Relaxed surfaces of TlSbO2 (C2/c)

Miller indices refer to the conventional cell with roughly a = 8.5 Å, b = 10.2 Å, c = 5.5 Å, beta = 137.7°. A slab's termination, or an adsorbate's site, needn't be the most stable one. Unless it was free, the lattice is the bulk crystal's, which may come from another functional.

A (010) slab (12 O, 6 Sb and 6 Tl atoms), relaxed in r2SCAN+rVV10:
24
Lattice="5.4141 0 0 -0.8433 5.7258 0 0 0 27.6701" pbc="T T F"
Tl 1.354 0 7.156
Sb 3.639 2.863 7.756
O -0.179 1.63 8.453
O 2.042 4.095 8.453
O 2.525 1.632 8.885
O 4.752 4.094 8.885
Sb 0.932 2.863 9.583
Tl 4.061 0 10.178
Tl 3.639 2.863 12.333
Sb 1.354 0 12.924
O 5.181 1.233 13.625
O 2.097 4.493 13.625
O 2.474 1.233 14.045
O -0.61 4.493 14.045
Sb 4.061 0 14.747
Tl 0.932 2.863 15.338
Tl 1.354 0 17.492
Sb 3.639 2.863 18.088
O -0.182 1.632 18.785
O 2.045 4.094 18.785
O 2.528 1.63 19.217
O 4.75 4.095 19.217
Sb 0.932 2.863 19.914
Tl 4.061 0 20.514

A (010) slab (16 O, 8 Sb and 8 Tl atoms), relaxed in r2SCAN+rVV10 with the first 14 atoms held:
32
Lattice="5.4141 0 0 -0.8433 5.7258 0 0 0 32.8039" pbc="T T F"
Sb 1.354 0 12.923
O 5.182 1.233 13.626
O 2.096 4.493 13.626
O 2.475 1.233 14.044
O -0.611 4.493 14.044
Sb 4.061 0 14.747
Tl 0.932 2.863 15.336
Tl 1.354 0 17.468
Sb 3.639 2.863 18.057
O -0.189 1.63 18.76
O 2.053 4.096 18.76
O 2.518 1.63 19.178
O 4.76 4.096 19.178
Sb 0.932 2.863 19.88
Tl 1.354 0 7.156
Sb 3.639 2.863 7.756
O -0.179 1.63 8.453
O 2.042 4.095 8.453
O 2.525 1.632 8.885
O 4.752 4.094 8.885
Sb 0.932 2.863 9.583
Tl 4.061 0 10.178
Tl 3.639 2.863 12.333
Tl 4.061 0 20.471
Tl 3.639 2.863 22.626
Sb 1.354 0 23.221
O 5.174 1.231 23.919
O 2.104 4.495 23.919
O 2.464 1.232 24.351
O -0.6 4.493 24.351
Sb 4.061 0 25.048
Tl 0.932 2.863 25.648
